Relaxed structures: BeGa on amorphous Al2O3

The learned potential PET-MAD made the oxide and the electrode by melting and quenching. DFT then relaxed the atoms toward forces of 0.1 eV/Å.

A periodic stack of oxide and electrode (Al58Be45Ga44O87), relaxed in r2SCAN:
234
Lattice="10.5 0 0 0 10.5 0 0 0 27.3308" pbc="T T T"
O 7.514 8.464 0.088
Al 9.841 3.404 0.443
O 1.837 5.992 0.526
O 6.858 5.718 0.675
Al 0.195 6.408 0.692
O 1.13 3.264 1.117
O 4.213 1.717 1.16
O 9.041 1.953 1.248
O 4.041 4.633 1.184
O 6.461 3.196 1.359
O 9.794 5.004 1.361
O 2.335 9.631 1.374
O 6.634 0.276 1.519
Al 4.852 10.437 1.464
Al 9.896 0.402 1.613
Al 7.211 9.061 1.78
Al 7.389 1.804 1.861
Al 2.735 5.586 1.941
O 0.189 7.734 1.932
O 5.433 8.659 1.919
Al 4.774 3.18 1.964
O 0.771 1.09 2.401
Al 6.902 5.952 2.425
O 8.895 9.663 2.419
Al 1.736 8.398 2.464
O 3.013 7.225 2.667
O 7.707 7.517 2.662
Al 2.373 0.413 2.861
Al 1.265 2.927 2.852
O 4.13 0.027 3.133
Al 9.503 4.78 3.096
O 7.777 4.641 3.236
Al 4.652 7.706 3.189
Al 9.344 7.969 3.191
O 2.023 4.709 3.322
O 5.391 6.1 3.322
O 7.519 1.952 3.599
O 2.643 2.076 3.56
O 5.243 3.457 3.649
O 10.241 3.335 3.755
O 9.74 6.283 3.84
O 1.549 9.548 3.831
Al 6.981 3.492 4.336
Al 4.779 4.867 4.721
O 4.737 8.551 4.74
Al 4.822 10.331 4.772
O 9.819 8.419 4.897
O 9.638 0.666 5.01
Al 7.878 0.989 5.067
Al 2.24 5.19 5.128
Al 0.329 9.824 5.149
O 6.434 0.146 5.235
Al 2.811 2.254 5.331
Al 10.081 2.407 5.322
O 3.688 6.247 5.268
O 3.423 3.88 5.519
O 6.342 4.646 5.541
Al 9.987 6.721 5.531
O 3.577 0.69 5.77
O 1.181 2.397 5.847
O 8.309 2.716 5.818
O 0.946 5.935 5.906
Al 4.402 7.582 6.185
O 8.64 6.249 6.543
O 1.176 9.839 6.66
Al 6.995 5.597 6.88
O 5.747 6.849 7.035
Al 2.841 10.342 7.232
O 3.722 8.782 7.266
Be 8.238 2.772 7.505
Be 9.015 6.263 8.092
Be 0.508 10 8.101
Ga 6.919 1.03 8.566
Be 5.616 6.976 8.616
Ga 2.176 3.88 8.74
Ga 9.668 1.367 8.778
Be 3.912 8.506 8.84
Ga 1.77 1.36 9.049
Ga 4.912 3.833 9.039
Be 9.792 3.806 9.037
Ga 7.49 4.471 9.089
Ga 0.69 5.878 9.144
Ga 4.45 1.143 9.184
Ga 9.768 8.251 9.21
Ga 6.239 9.052 9.593
Ga 3.553 6.253 9.682
Be 7.534 6.922 9.729
Ga 1.927 9.034 9.942
Ga 8.284 0.193 10.62
Be 5.989 5.598 10.571
Be 4.333 9.475 11.147
Be 8.243 8.404 11.251
Ga 2.279 1.794 11.448
Ga 9.757 4.653 11.36
Ga 9.915 2.089 11.531
Ga 1.869 5.621 11.731
Be 6.149 7.52 11.688
Be 7.969 6.228 11.765
Ga 10.367 7.353 11.778
Ga 4.815 1.427 11.933
Be 4.448 5.785 12.143
Ga 5.988 3.938 12.258
Be 6.438 9.709 12.302
Ga 2.024 9.657 12.379
Ga 7.374 1.843 12.485
Ga 9.598 9.805 12.832
Be 0.797 1.031 13.191
Ga 1.577 3.514 13.211
Be 7.728 7.915 13.323
Ga 7.884 5.399 13.833
Ga 4.335 9.912 13.768
Be 2.812 5.685 13.897
Ga 5.086 7.169 13.989
Be 4.674 4.59 14.101
Ga 1.487 7.572 14.069
Ga 4.269 2.046 14.509
Be 6.411 9.133 14.574
Be 6.647 3.58 14.799
Be 1.905 10.032 14.806
Ga 7.738 1.01 14.991
Be 8.621 9.133 15.049
Be 10.106 0.299 15.093
Ga 9.78 6.746 15.117
Ga 1.407 1.92 15.295
Be 2.815 4.043 15.29
Be 7.415 7.383 15.435
Be 6.168 5.53 15.67
Be 3.985 5.866 15.778
Be 0.31 8.838 15.777
Be 4.883 3.931 16.102
Be 8.31 5.108 16.097
Be 1.776 5.95 16.128
Be 3.473 0.409 16.324
Be 5.37 7.604 16.29
Ga 5.767 1.671 16.66
Be 2.274 9.205 16.806
Be 3.374 2.512 16.862
Ga 9.692 1.686 17.043
Be 9.079 8.204 17.04
Ga 7.058 9.546 16.985
Be 6.758 3.913 17.077
Ga 1.143 3.625 17.228
Be 3.249 4.601 17.335
Be 5.201 5.544 17.723
Ga 10.204 5.856 17.681
Be 0.945 7.716 17.711
Ga 7.233 6.797 17.846
Ga 3.231 6.968 17.908
Ga 4.693 9.297 17.959
Ga 0.048 9.858 18.065
Be 5.012 3.382 18.197
Ga 8.816 3.803 18.181
Ga 1.828 1.098 18.444
Ga 4.377 1.206 18.873
Be 2.991 3.224 19.015
Be 6.675 4.724 19.139
Be 9.65 8.035 19.19
Be 2.105 7.684 19.836
O 2.344 3.721 20.309
Al 4.958 9.154 20.54
O 3.223 8.43 20.599
Al 8.618 4.12 20.691
O 6.862 4.869 20.679
O 9.137 7.962 20.725
Al 1.381 2.268 20.785
O 6.693 10.019 20.796
O 1.285 6.751 20.916
O 5.985 7.584 20.993
Al 2.291 5.262 21.075
O 8.008 2.455 21.225
O 10.393 3.304 21.21
Al 7.505 8.501 21.214
Al 5.642 5.89 21.427
O 0.383 0.889 21.546
Al 6.981 1.069 21.633
O 3.928 5.557 21.658
Al 10.214 6.96 21.779
O 9.376 5.408 21.885
Al 9.496 1.854 22.066
Al 3.12 8.431 22.326
O 2.555 1.783 22.433
O 4.514 9.525 22.378
O 8.44 0.476 22.62
O 5.599 1.397 22.634
O 1.682 4.822 22.757
Al 1.419 0.517 22.884
Al 10.473 4.327 22.889
O 1.714 9.282 22.862
O 7.581 8.41 23.018
Al 4.1 2.089 23.225
O 6.082 5.841 23.241
O 9.988 2.737 23.546
Al 3.248 5.322 23.489
O 3.197 7.168 23.501
O 4.388 3.792 23.619
O 10.415 7.393 23.574
Al 8.235 9.845 23.912
Al 5.138 10.149 23.927
Al 6.474 7.406 23.97
Al 5.985 4.315 24.217
O 7.349 3.203 24.286
O 0.63 0.202 24.445
Al 0.803 8.852 24.356
O 9.741 4.967 24.533
O 5.162 8.399 24.641
O 6.751 10.475 24.628
O 4.146 0.985 24.691
Al 9.36 6.622 24.919
Al 9.145 3.3 25.035
O 9.344 9.04 25.026
Al 7.121 1.622 25.145
O 3.154 5.623 25.262
O 7.531 6.857 25.302
Al 3.642 7.427 25.278
O 8.815 1.386 25.448
O 2.192 8.629 25.681
Al 10.48 0.922 25.929
O 5.692 4.67 25.937
O 0.202 2.797 26.219
O 6.093 2.143 26.418
O 3.393 3.151 26.405
Al 4.417 1.581 26.514
Al 4.023 4.981 26.647
O 9.919 7.137 26.605
O 1.75 0.906 26.689
O 8.474 3.824 26.677
O 4.695 6.913 26.718
Al 9.117 8.76 26.745
Al 6.482 7.024 26.856
Al 1.841 2.645 26.97
Al 2.58 9.87 26.955
O 4.295 10.284 27.041
Al 6.8 3.988 27.146
O 10.011 10.194 27.294

A periodic stack of oxide and electrode (Al58Be45Ga44O87), relaxed in r2SCAN:
234
Lattice="10.5 0 0 0 10.5 0 0 0 27.9594" pbc="T T T"
O 1.174 2.231 0.016
O 6.05 3.893 0.326
Al 2.712 6.212 0.282
O 8.857 4.84 0.389
Al 0.112 0.813 0.529
Al 5.597 2.182 0.534
O 6.309 6.38 0.5
O 2.668 4.498 0.603
O 3.827 1.767 0.743
Al 3.35 0.017 0.881
O 1.523 10.169 0.913
O 0.851 6.431 1.032
Al 2.519 2.918 1.105
Al 0.955 8.25 1.13
Al 5.491 7.908 1.216
Al 7.286 5.097 1.282
O 9.574 8.562 1.35
Al 9.978 5.566 1.566
O 3.908 6.966 1.589
O 4.732 9.717 1.667
O 9.978 1.473 2.035
O 6.082 1.669 2.153
O 8.549 6.388 2.341
O 6.444 8.038 2.691
O 7.902 10.101 2.707
Al 6.115 10.405 2.701
O 2.136 2.645 2.823
O 0.07 4.428 2.762
O 1.752 8.145 2.77
Al 8.312 8.307 2.783
O 7.165 4.398 2.888
Al 0.348 2.703 2.99
Al 3.113 6.925 3.208
Al 6.416 2.895 3.45
Al 9.036 0.772 3.553
O 2.535 5.332 3.743
Al 7.915 5.795 3.989
O 7.696 1.91 4.169
O 4.811 3.259 4.196
Al 0.883 8.671 4.198
Al 2.927 3.55 4.263
O 10.056 9.823 4.283
O 5.636 9.953 4.312
O 10.243 1.92 4.402
Al 0.665 5.266 4.362
O 8.249 7.685 4.467
Al 5.894 7.997 4.472
O 4.052 7.695 4.563
O 6.254 6.185 4.711
O 9.364 5.198 4.878
O 0.741 7.021 4.923
O 1.317 3.809 5.229
O 2.045 9.523 5.192
O 3.207 2.081 5.666
O 7.269 3.882 5.926
Al 7.822 2.129 6.006
Al 0.334 2.499 5.954
Al 4.823 2.822 6.014
Al 3.246 8.439 5.99
Al 2.576 0.499 6.109
Al 9.974 10.204 6.149
Al 5.759 10.288 6.055
O 8.459 0.481 6.229
Al 6.213 5.263 6.248
O 6.477 8.621 6.195
O 6.02 1.539 6.32
Al 8.082 7.833 6.269
O 0.863 0.873 6.543
Al 8.899 4.78 6.577
O 4.029 9.973 6.559
O 9.385 3.037 6.742
O 4.77 4.416 6.713
O 9.772 8.471 6.68
Al 0.582 7.173 6.751
O 7.703 6.184 6.873
O 2.259 7.531 7.085
O 10.32 5.715 7.412
Be 10.281 5.769 8.986
Ga 3.04 7.265 9.357
Ga 3.827 4.8 9.542
Ga 5.586 8.38 9.581
Ga 10.054 2.248 9.728
Ga 9.929 10.083 9.678
Ga 6.001 0.79 9.797
Ga 1.968 2.993 9.791
Ga 6.003 3.324 9.768
Ga 8.401 4.233 9.76
Ga 8.784 7.568 9.796
Ga 1.888 9.526 9.78
Ga 3.436 0.989 10.015
Be 7.608 9.599 9.994
Ga 6.283 5.982 10.085
Be 0.672 7.333 10.399
Be 1.661 5.306 10.487
Be 8.324 1.014 10.895
Be 9.983 5.428 11.098
Be 4.867 7.375 11.785
Be 6.897 8.286 11.833
Be 8.808 9.508 11.905
Be 6.662 2.057 12.013
Be 6.843 4.152 12.014
Be 0.712 9.347 12.031
Be 2.861 10.26 12.003
Be 6.778 10.472 12.023
Be 4.737 0.959 12.064
Ga 2.581 7.812 12.222
Ga 0.79 3.597 12.265
Ga 8.806 3.084 12.436
Ga 3.638 5.331 12.422
Ga 2.641 2.008 12.627
Be 0.947 6.063 12.62
Ga 9.063 7.207 12.615
Ga 6.432 6.146 12.985
Ga 4.923 9.376 13.019
Be 8.399 0.849 13.111
Ga 4.931 3.158 13.258
Be 7.588 9.381 13.729
Be 4.457 7.225 13.923
Ga 9.93 9.501 14.054
Ga 1.878 10.265 14.122
Be 6.987 4.058 14.327
Be 2.309 6.353 14.408
Ga 10.488 6.827 14.718
Ga 1.043 4.077 14.798
Ga 9.285 2.155 14.952
Ga 6.743 0.417 15.152
Ga 6.196 6.501 15.504
Ga 4.46 9.247 15.544
Be 5.265 3.457 15.639
Ga 9.072 4.705 15.808
Ga 8.244 8.487 15.855
Be 3.738 6.902 15.982
Be 2.825 0.281 16.178
Ga 3.06 2.648 16.205
Be 2.767 4.926 16.214
Be 7.169 2.412 16.305
Ga 0.684 1.154 16.375
Be 1.582 6.888 16.362
Be 5.001 1.254 16.582
Be 6.814 4.574 16.607
Be 9.821 6.848 16.913
Be 4.838 5.317 17.134
Ga 8.657 0.611 17.231
Be 2.809 8.579 17.237
Be 7.644 6.627 17.573
Be 5.569 3.22 17.802
Be 4.743 7.705 17.827
Be 4.227 10.013 17.843
Be 3.07 6.33 17.995
Be 2.085 0.012 18.349
Be 3.404 4.023 18.262
Ga 9.321 5.031 18.416
Ga 8.997 8.652 18.442
Be 0.169 1.111 18.643
Be 1.785 2.553 18.553
Ga 0.947 7.526 18.58
Ga 7.865 2.634 18.683
Ga 3.987 1.645 18.942
Ga 6.568 5.06 19.05
Ga 6.535 8.36 19.122
Ga 6.278 0.419 19.242
Be 3.104 8.533 19.337
Ga 1.572 5.026 19.36
Be 10.429 3.223 19.623
Be 0.373 9.684 19.659
Be 5.856 2.668 20.111
Al 9.377 1.295 20.529
O 3.299 8.561 20.892
O 6.364 7.535 21.049
O 10.107 2.872 21.149
O 0.387 9.47 21.206
Al 5.901 5.025 21.442
O 1.748 5.275 21.372
O 5.669 3.231 21.554
Al 4.708 7.752 21.645
O 4.398 5.94 21.889
O 9.421 7.274 21.871
Al 1.932 9.115 21.901
O 8.868 0.429 21.96
Al 0.433 6.3 21.963
Al 7.665 7.167 22.184
Al 9.425 9.232 22.305
Al 3.07 4.826 22.562
Al 0.326 3.217 22.712
O 1.539 7.557 22.68
O 6.583 0.837 22.892
O 7.04 5.617 22.851
O 4.958 8.968 22.918
O 2.08 3.265 22.975
Al 5.627 2.326 23.135
O 7.791 8.666 23.107
O 10.425 4.971 23.197
O 2.236 10.264 23.231
Al 8.266 1.41 23.49
O 10.103 1.879 23.707
O 4.407 3.814 23.686
Al 6.564 9.785 23.729
O 4.262 1.28 23.906
O 7.243 2.994 23.871
O 10.215 9.507 23.87
Al 3.939 9.957 24.01
O 2.889 5.747 24.172
Al 0.793 0.424 24.294
Al 3.083 2.524 24.266
Al 2.115 7.28 24.295
Al 7.18 4.673 24.389
Al 10.304 5.46 24.866
O 7.984 0.365 24.954
O 3.067 8.562 24.994
O 0.527 7.052 25.095
O 1.719 1.677 25.17
Al 4.047 4.898 25.235
O 5.486 9.751 25.158
O 8.615 5.168 25.352
Al 10.165 8.639 25.406
O 5.867 4.991 25.586
O 3.146 3.492 25.851
O 0.891 9.835 25.982
O 0.361 4.301 26.13
Al 1.542 2.975 26.377
Al 8.008 1.092 26.536
O 8.953 8.162 26.485
Al 2.418 9.136 26.521
O 8.643 2.618 26.697
Al 9.159 4.176 26.758
O 3.925 5.935 26.837
Al 5.567 9.997 26.856
O 3.797 10.023 27.193
O 6.3 1.087 27.262
Al 5.503 5.319 27.308
O 9.107 0.181 27.671
O 2.118 7.899 27.693
O 6.605 8.954 27.935
Al 8.485 8.999 27.884

A periodic stack of oxide and electrode (Al58Be45Ga44O87), relaxed in r2SCAN:
234
Lattice="10.5 0 0 0 10.5 0 0 0 27.6536" pbc="T T T"
O 1.058 4.791 0.028
O 4.029 5.222 0.183
O 4.689 2.309 0.308
O 6.885 4.014 0.413
O 10.264 7.302 0.395
Al 5.882 8.537 0.545
O 5.947 10.258 0.58
Al 5.192 3.989 0.685
O 0.426 1.602 0.879
O 7.595 8.081 0.986
Al 0.639 3.36 1.103
Al 2.486 5.274 1.092
O 4.307 8.186 1.278
Al 5.726 1.226 1.384
O 0.594 9.498 1.43
Al 7.944 3.543 1.691
O 2.259 3.636 1.847
O 7.382 1.82 2.002
O 9.7 3.886 2.001
O 1.705 6.486 2.117
Al 0.364 7.772 2.136
Al 0.798 0.533 2.291
O 4.856 4.034 2.466
O 4.708 1.415 2.845
O 6.095 6.898 2.793
O 9.316 6.923 2.801
Al 7.713 7.743 2.814
Al 3.408 2.797 2.927
Al 4.502 7.708 2.934
O 2.288 1.028 3.022
O 7.624 4.683 2.988
Al 8.111 0.707 3.171
O 9.88 0.69 3.298
Al 5.955 5.173 3.277
O 7.562 9.524 3.272
Al 9.368 5.211 3.487
Al 3.708 0.279 3.772
O 3.738 6.342 3.772
Al 1.914 6.466 3.929
O 1.01 8.094 3.9
O 4.295 9.126 4.001
O 0.528 5.303 4.275
O 2.844 3.275 4.567
O 7.633 7.543 4.807
O 7.975 1.138 4.898
O 5.941 5.18 5.02
Al 9.915 0.742 5.116
Al 7.636 9.27 5.081
O 8.711 4.995 5.286
O 3.78 0.804 5.438
O 10.307 2.448 5.358
Al 0.318 8.735 5.462
O 9.27 9.612 5.531
O 1.013 10.424 5.622
Al 1.374 3.213 5.719
Al 4.063 5.983 5.661
Al 7.335 6.128 5.739
O 2.306 6.245 5.734
O 5.68 2.572 5.838
Al 4.727 9.017 5.832
O 6.267 9.968 5.945
Al 3.873 2.608 5.963
Al 0.618 5.902 6.082
O 5.073 7.341 6.101
Al 6.823 1.293 6.313
Al 9.295 3.626 6.287
O 10.44 7.396 6.47
Al 5.898 4.163 6.57
O 4.158 4.407 6.617
Al 2.417 0.382 6.653
O 3.211 9.215 6.722
O 2.313 2.214 6.807
O 0.392 4.331 6.801
O 8.061 2.664 7.101
O 6.967 5.366 7.301
Be 2.962 8.739 8.137
Be 7.84 2.327 8.643
Ga 5.762 1.187 8.724
Ga 1.375 0.017 9.119
Ga 7.314 5.935 9.2
Ga 0.943 7.777 9.222
Be 3.679 0.527 9.28
Ga 4.826 7.532 9.386
Ga 7.794 10.186 9.467
Ga 8.774 7.89 9.683
Ga 9.804 1.417 9.917
Ga 3.46 2.867 9.884
Be 5.347 9.891 10.12
Ga 4.759 5.052 10.215
Be 3.175 9.066 10.21
Be 6.131 2.98 10.316
Ga 8.438 3.901 10.372
Be 6.574 8.386 10.919
Ga 1.114 2.913 11.11
Ga 2.392 6.764 11.133
Be 2.736 0.638 11.236
Be 4.924 1.329 11.284
Be 10.267 7.381 11.462
Ga 1.297 9.254 11.55
Be 6.721 4.553 11.913
Be 6.669 10.332 12.039
Be 2.804 4.449 12.124
Ga 0.452 5.209 12.113
Be 8.709 5.891 12.232
Be 8.321 8.313 12.158
Ga 4.41 9.619 12.233
Be 4.823 3.381 12.262
Ga 9.034 0.757 12.389
Ga 6.924 2.242 12.548
Be 4.701 5.525 12.715
Ga 6.607 6.828 12.716
Be 1.186 0.729 12.83
Be 2.868 2.26 12.793
Ga 10.082 9.025 13.428
Be 2.463 5.993 13.599
Be 1.426 3.848 13.738
Ga 4.002 7.852 13.937
Be 3.65 4.125 14.013
Be 5.967 4.096 14.074
Ga 5.88 10.293 14.27
Be 7.859 5.889 14.448
Be 10.314 0.792 14.574
Ga 4.492 1.974 14.56
Ga 9.964 5.098 14.582
Be 5.603 6.241 14.905
Ga 8.312 1.883 14.991
Ga 2.093 1.369 15.051
Ga 0.959 7.223 15.137
Be 1.063 9.632 15.117
Ga 0.262 2.976 15.815
Ga 3.366 5.86 15.872
Be 5.266 8.417 15.906
Be 4.79 3.975 15.961
Be 6.26 2.134 16.059
Ga 7.279 4.357 16.194
Ga 7.563 7.426 16.211
Ga 3.122 9.424 16.166
Ga 9.572 9.791 16.328
Ga 7.107 10.188 16.395
Ga 9.993 6.847 17.313
Be 0.964 8.669 17.253
Ga 3.587 1.446 17.627
Be 7.878 2.45 17.638
Be 9.631 4.256 17.56
Be 5.749 3.231 17.878
Be 5.871 7.784 17.928
Be 4.849 9.675 17.863
Ga 3.384 4.093 18.06
Ga 2.453 6.803 18.08
Be 6.214 1.032 18.192
Ga 1.026 2.785 18.276
Ga 0.415 0.362 18.596
Be 7.727 4.459 18.582
Ga 2.593 9.624 18.738
Ga 8.38 0.107 18.849
Ga 5.545 5.554 18.783
Ga 7.878 7.487 19.009
Be 9.479 5.761 19.331
Be 4.233 7.848 19.319
Be 1.13 4.951 19.513
Be 0.567 7.28 19.487
Be 6.24 9.591 19.556
Be 9.395 3.658 19.705
Al 7.24 2.61 19.979
Be 7.636 5.266 20.42
O 8.944 2.627 20.794
O 1.907 4.938 20.95
O 4.028 7.568 20.877
O 1.155 7.743 20.936
Al 2.553 6.588 21.079
O 5.782 9.775 21.071
O 6.026 2.248 21.284
Al 9.157 6.615 21.627
O 1.087 2.195 21.69
Al 4.396 9.008 21.829
Al 1.287 9.237 21.833
O 2.903 10.051 21.823
Al 6.442 0.651 21.948
O 7.778 5.488 21.944
O 10.483 10.402 21.888
Al 9.851 1.667 21.972
O 8.578 8.176 22.046
O 3.481 2.628 22.082
Al 1.984 3.656 22.105
O 8.141 0.663 22.321
Al 2.458 1.187 22.316
Al 5.103 3.226 22.555
O 5.118 5.01 22.646
Al 9.012 9.675 22.633
O 2.712 6.487 22.918
O 10.152 6.298 23.108
Al 6.884 5.034 23.375
O 5.541 0.482 23.466
O 6.818 3.185 23.479
O 4.656 8.364 23.455
O 1.16 8.683 23.548
Al 4.472 6.461 23.605
O 9.901 2.385 23.71
Al 1.208 6.932 23.735
O 1.812 0.823 23.932
O 1.823 3.772 23.902
Al 8.343 2.878 24.337
O 6.271 6.446 24.273
O 4.625 3.04 24.417
O 9.374 9.86 24.36
O 8.407 4.662 24.633
Al 9.418 6.071 24.742
Al 0.665 10.049 24.712
Al 5.769 1.728 24.753
Al 1.07 2.245 24.773
Al 4.99 9.611 24.818
Al 3.248 3.95 25.004
O 3.799 5.677 25.183
O 7.528 1.551 25.32
O 0.59 6.305 25.328
O 6.757 9.252 25.325
Al 6.84 7.473 25.531
Al 8.2 10.383 25.591
O 4.695 0.684 25.738
O 0.255 1.089 25.856
O 8.553 7.213 25.882
O 3.966 8.573 25.94
O 2.514 2.702 26.068
O 1.046 9.195 26.235
Al 4.101 6.704 26.675
Al 3.541 1.435 26.852
O 5.819 7.198 26.927
Al 0.857 6.432 27.035
Al 2.634 8.968 27.021
O 9.08 9.901 27.069
O 2.442 7.137 27.297
Al 0.427 0.1 27.357
O 2.563 0.164 27.547
Al 8.894 8.176 27.458

A periodic stack of oxide and electrode (Al58Be45Ga44O87), relaxed in r2SCAN:
234
Lattice="10.5 0 0 0 10.5 0 0 0 28.5521" pbc="T T T"
O 8.286 9.733 0.174
O 5.116 2.85 0.376
O 6.076 7.62 0.389
Al 9.765 5.428 0.518
Al 4.239 1.362 0.581
Al 2.583 5.732 0.586
O 5.355 10.451 0.554
O 9.14 3.694 0.814
Al 4.579 8.648 0.774
Al 10.102 9.624 0.843
Al 6.76 3.361 0.863
Al 7.054 0.109 1.042
O 10.394 0.895 0.993
O 7.565 1.789 1.043
O 8.629 6.536 1.047
O 1.507 9.444 0.999
O 0.894 5.285 1.125
O 3.401 7.168 1.311
Al 1.703 0.696 1.503
O 6.262 4.938 1.749
Al 7.07 6.641 1.651
Al 9.43 2.183 1.824
O 3.397 1.409 2.153
O 3.012 4.668 2.195
O 9.756 9.033 2.445
O 4.366 9.057 2.547
O 0.791 2.599 2.581
Al 1.284 4.338 2.614
Al 4.686 4.88 2.667
O 7.092 9.911 2.689
Al 3.469 7.59 3.001
O 1.377 0.109 3.31
O 8.618 2.058 3.347
O 7.363 7.371 3.309
O 4.744 6.438 3.492
Al 4.122 2.014 3.638
Al 8.391 8.946 3.617
Al 0.664 8.985 3.564
Al 5.559 9.719 3.655
O 5.005 3.575 3.83
O 1.988 7.803 3.932
O 5.512 0.965 3.982
O 0.421 4.874 3.974
Al 1.17 1.671 4.108
Al 7.351 1.353 4.263
Al 6.083 7.025 4.524
O 2.736 2.45 4.651
O 9.841 8.548 4.744
O 5.605 8.607 4.955
O 8.091 10.368 4.964
Al 5.76 3.864 5.449
O 6.423 5.527 5.417
O 0.201 1.232 5.465
O 6.978 2.573 5.531
O 2.884 5.586 5.538
Al 0.085 4.862 5.647
Al 2.017 7.075 5.693
Al 2.847 3.893 5.883
Al 9.397 0.189 6.111
O 0.382 6.511 6.226
O 8.976 4.422 6.296
O 1.157 3.608 6.362
Al 9.721 7.833 6.379
O 4.464 3.636 6.644
O 2.148 8.503 6.632
Al 7.645 5.563 6.736
O 8.196 7.158 6.784
Al 8.059 2.985 6.884
Al 0.432 2.126 7.121
O 9.059 1.607 7.186
O 10.095 9.409 7.157
O 1.61 0.856 7.595
O 6.833 4.139 7.591
Al 1.361 9.564 7.731
Be 5.277 3.857 8.041
Be 2.115 1.124 9.028
Ga 0.322 3.325 9.313
Ga 5.996 8.319 9.489
Ga 3.779 9.63 9.483
Ga 4.72 1.677 9.591
Ga 4.749 6.078 9.68
Ga 1.863 5.122 9.826
Ga 6.834 0.128 10.221
Be 4.613 3.882 10.248
Be 1.373 9.7 10.254
Be 2.591 2.846 10.364
Ga 2.43 7.409 10.442
Ga 9.511 10.476 10.455
Ga 8.731 2.555 10.617
Be 0.764 1.523 10.786
Be 2.84 0.769 10.997
Ga 6.889 4.388 11.037
Ga 7.223 6.865 11.554
Be 4.794 0.155 11.747
Ga 0.002 4.097 11.905
Be 2.935 9.305 11.86
Be 4.194 2.299 12.058
Ga 3.361 4.547 12.099
Be 6.258 9.048 12.175
Be 1.472 5.971 12.253
Be 1.138 8.106 12.261
Be 1.075 10.471 12.358
Ga 9.636 6.565 12.542
Ga 8.637 9.209 12.492
Ga 10.003 1.787 12.998
Be 3.09 7.238 12.995
Be 3.139 0.606 13.118
Ga 6.419 3.119 13.15
Be 4.456 9.318 13.435
Ga 5.571 7.158 13.55
Be 7.352 5.522 13.702
Be 5.168 1.199 13.857
Be 2.162 9.277 13.892
Be 2.507 5.224 14.144
Ga 2.989 2.693 14.21
Be 1.189 6.957 14.244
Be 1.272 0.932 14.319
Ga 10.294 8.954 14.314
Ga 7.982 1.527 14.529
Ga 6.626 9.666 14.556
Ga 9.437 5.894 15.04
Ga 7.078 3.939 15.527
Ga 4.027 10.213 15.543
Ga 0.377 2.877 15.628
Ga 4.12 6.197 15.568
Be 1.13 5.412 15.85
Ga 6.753 6.676 15.944
Ga 4.771 2.399 16.15
Be 2.977 4.138 16.06
Ga 1.276 10.365 16.283
Be 0.446 7.513 16.539
Be 7.75 0.381 16.581
Be 8.695 2.548 16.585
Ga 9.126 8.976 16.663
Ga 2.863 7.865 16.781
Be 6.68 9.022 16.874
Be 5.244 4.626 16.969
Ga 9.873 5.47 17.602
Be 5.726 0.59 17.718
Be 7.526 4.205 17.762
Be 1.595 4.524 17.834
Be 3.391 10.006 17.757
Be 3.56 3.517 18.044
Be 1.304 8.973 18.079
Be 5.513 2.748 18.366
Ga 10.328 2.875 18.615
Be 1.293 6.776 18.605
Be 7.494 10.138 18.612
Ga 3.45 5.756 18.702
Be 9.89 7.716 18.704
Be 3.997 1.413 18.807
Ga 7.884 2.015 18.807
Ga 1.722 0.98 18.877
Ga 7.389 7.661 18.851
Ga 9.84 10.298 18.935
Ga 5.761 4.923 19.391
Be 8.166 5.558 19.389
Ga 5.432 9.259 19.426
Ga 3.17 8.188 19.525
Be 0.853 8.517 20.1
Be 4.097 3.217 20.204
Ga 5.881 1.264 20.343
O 9.07 5.187 20.53
Be 8.037 0.446 20.737
Al 10.135 6.533 20.98
Al 10.161 3.856 21.073
O 3.154 3.529 21.395
O 0.808 5.211 21.531
O 0.573 8.995 21.517
O 0.563 2.352 21.716
O 8.927 0.264 22.016
Al 5.451 4.703 22.036
O 6.943 5.655 22.216
O 9.094 7.396 22.159
Al 2.245 2.352 22.38
Al 2.389 5.052 22.408
O 8.924 3.375 22.45
Al 9.668 1.768 22.625
Al 9.484 9.087 22.648
O 2.369 0.627 22.723
O 4.112 5.668 22.661
Al 1.741 9.469 22.721
Al 7.746 4.422 23.229
Al 7.507 7.073 23.163
O 6.197 3.536 23.327
O 3.344 8.97 23.276
O 2.038 6.563 23.439
O 1.974 3.647 23.614
Al 3.893 7.257 23.634
O 5.751 7.678 23.611
Al 3.848 0.279 23.769
O 8.005 8.792 23.78
O 5.616 0.183 23.891
O 3.987 2.114 23.862
O 0.338 9.45 23.851
O 10.013 1.681 24.339
O 8.134 5.756 24.402
Al 6.385 9.18 24.351
Al 5.733 2.192 24.503
Al 1.29 5.927 24.882
Al 3.171 3.318 25.024
O 10.486 4.718 25.066
O 7.257 1.74 25.269
Al 0.315 2.998 25.299
O 0.108 7.231 25.485
O 3.603 7.491 25.467
Al 0.188 9.032 25.514
O 3.608 0.078 25.602
Al 8.815 1.165 25.602
O 2.69 5.012 25.568
Al 9.241 6.058 25.793
O 1.86 2.283 25.865
O 4.779 3.165 25.917
O 5.908 8.802 26.138
O 9.196 9.949 26.064
Al 4.128 9.007 26.203
Al 2.327 0.758 26.645
O 9.592 2.444 26.625
O 1.431 9.704 26.575
O 5.368 5.904 26.733
Al 3.508 6.104 26.684
O 8.058 7.32 26.686
Al 6.345 7.286 27.1
O 9.473 5.166 27.333
Al 5.182 4.099 27.383
Al 8.762 8.774 27.362
Al 8.725 3.598 27.584
O 7.008 3.9 27.725
O 2.094 6.783 27.671
O 3.612 8.881 27.862
O 10.337 8.422 28.048
Al 1.735 8.514 28.015
O 3.658 4.847 28.052
O 2.672 1.11 28.345
